Relaxed crystal structures

Ta6CoB2 (P-62m), relaxed in r2SCAN:
{"group": "P-62m", "cell": {"a": 6.688, "c": 3.356}, "sites": [["Ta", "3f", 0.2629, 0, 0], ["Ta", "3g", 0.5814, 0, 0.5], ["B", "2c", "1/3", "2/3", 0], ["Co", "1b", 0, 0, 0.5]]}

Ta3Re3Co2B (P-62m), relaxed in r2SCAN:
{"group": "P-62m", "cell": {"a": 6.778, "c": 3.097}, "sites": [["Re", "3f", 0.2436, 0, 0], ["Ta", "3g", 0.6102, 0, 0.5], ["Co", "2c", "1/3", "2/3", 0], ["B", "1b", 0, 0, 0.5]]}

Ta3Re3Si2B (P-62m), relaxed in r2SCAN:
{"group": "P-62m", "cell": {"a": 6.684, "c": 3.235}, "sites": [["Re", "3f", 0.2435, 0, 0], ["Ta", "3g", 0.6045, 0, 0.5], ["Si", "2c", "1/3", "2/3", 0], ["B", "1b", 0, 0, 0.5]]}

Ta3Re2CoSi2B (P-62m), relaxed in r2SCAN:
{"group": "P-62m", "cell": {"a": 6.58, "c": 9.792}, "sites": [["Co", "3f", 0.2326, 0, 0], ["Re", "6i", 0.243, 0, 0.3309], ["Ta", "6i", 0.6055, 0, 0.1634], ["Ta", "3g", 0.6025, 0, 0.5], ["Si", "2c", "1/3", "2/3", 0], ["Si", "4h", "1/3", "2/3", 0.3316], ["B", "2e", 0, 0, 0.1622], ["B", "1b", 0, 0, 0.5]]}

Ta3Re2CoSi3 (P-62m), relaxed in r2SCAN:
{"group": "P-62m", "cell": {"a": 6.628, "c": 10.216}, "sites": [["Co", "3f", 0.2665, 0, 0], ["Re", "6i", 0.251, 0, 0.3144], ["Ta", "6i", 0.5943, 0, 0.1635], ["Ta", "3g", 0.5957, 0, 0.5], ["Si", "2c", "1/3", "2/3", 0], ["Si", "4h", "1/3", "2/3", 0.3333], ["Si", "2e", 0, 0, 0.1407], ["Si", "1b", 0, 0, 0.5]]}

HfRe3CoIr3 (P-6m2), relaxed in r2SCAN:
{"group": "P-6m2", "cell": {"a": 5.497, "c": 4.48}, "sites": [["Co", "1a", 0, 0, 0], ["Hf", "1d", "1/3", "2/3", 0.5], ["Re", "3j", 0.5031, 0.4969, 0], ["Ir", "3k", 0.8386, 0.1614, 0.5]]}

WRe3CoIr3 (P-6m2), relaxed in r2SCAN:
{"group": "P-6m2", "cell": {"a": 5.483, "c": 4.338}, "sites": [["Co", "1a", 0, 0, 0], ["W", "1d", "1/3", "2/3", 0.5], ["Re", "3j", 0.5026, 0.4974, 0], ["Ir", "3k", 0.8401, 0.1599, 0.5]]}

Ta3CoB5 (P-62m), relaxed in r2SCAN:
{"group": "P-62m", "cell": {"a": 5.57, "c": 3.294}, "sites": [["Co", "1a", 0, 0, 0], ["B", "2c", "1/3", "2/3", 0], ["B", "3f", 0.3502, 0, 0], ["Ta", "3g", 0.6575, 0, 0.5]]}

Ta2CoB3 (P6/mmm), relaxed in r2SCAN:
{"group": "P6/mmm", "cell": {"a": 6.579, "c": 3.265}, "sites": [["Ta", "1a", 0, 0, 0], ["Ta", "3f", 0.5, 0, 0], ["Co", "2d", "1/3", "2/3", 0.5], ["B", "6m", 0.1576, 0.3152, 0.5]]}

Ta3CoB5 (Amm2), relaxed in r2SCAN:
{"group": "Amm2", "cell": {"a": 3.282, "b": 3.136, "c": 17.274}, "sites": [["Co", "2a", 0, 0, 0], ["B", "2a", 0, 0, 0.5716], ["B", "2a", 0, 0, 0.6728], ["B", "2a", 0, 0, 0.2251], ["B", "2a", 0, 0, 0.3291], ["B", "2a", 0, 0, 0.8824], ["Ta", "2b", 0.5, 0, 0.1233], ["Ta", "2b", 0.5, 0, 0.7773], ["Ta", "2b", 0.5, 0, 0.431]]}

Ta3CoB5 (P-62c), relaxed in r2SCAN:
{"group": "P-62c", "cell": {"a": 5.547, "c": 6.645}, "sites": [["Co", "2c", "1/3", "2/3", 0.25], ["B", "2b", 0, 0, 0.25], ["B", "2d", "2/3", "1/3", 0.25], ["B", "6h", 0.6862, 0.6644, 0.25], ["Ta", "6g", 0.6701, 0, 0]]}

Ta3NiB5 (P-62c), relaxed in r2SCAN:
{"group": "P-62c", "cell": {"a": 5.533, "c": 6.676}, "sites": [["Ni", "2c", "1/3", "2/3", 0.25], ["B", "2b", 0, 0, 0.25], ["B", "2d", "2/3", "1/3", 0.25], ["B", "6h", 0.6854, 0.6652, 0.25], ["Ta", "6g", 0.6739, 0, 0]]}

Ta3NiB5 (P-62m), relaxed in r2SCAN:
{"group": "P-62m", "cell": {"a": 5.537, "c": 3.33}, "sites": [["Ni", "1a", 0, 0, 0], ["B", "2c", "1/3", "2/3", 0], ["B", "3f", 0.3501, 0, 0], ["Ta", "3g", 0.6564, 0, 0.5]]}

Ta3CoB5 (R32), relaxed in r2SCAN:
{"group": "R32", "cell": {"a": 5.552, "c": 9.947}, "sites": [["Co", "3a", 0, 0, 0], ["B", "6c", 0, 0, 0.333], ["B", "9d", 0.3541, 0, 0], ["Ta", "9e", 0.6712, 0, 0.5]]}
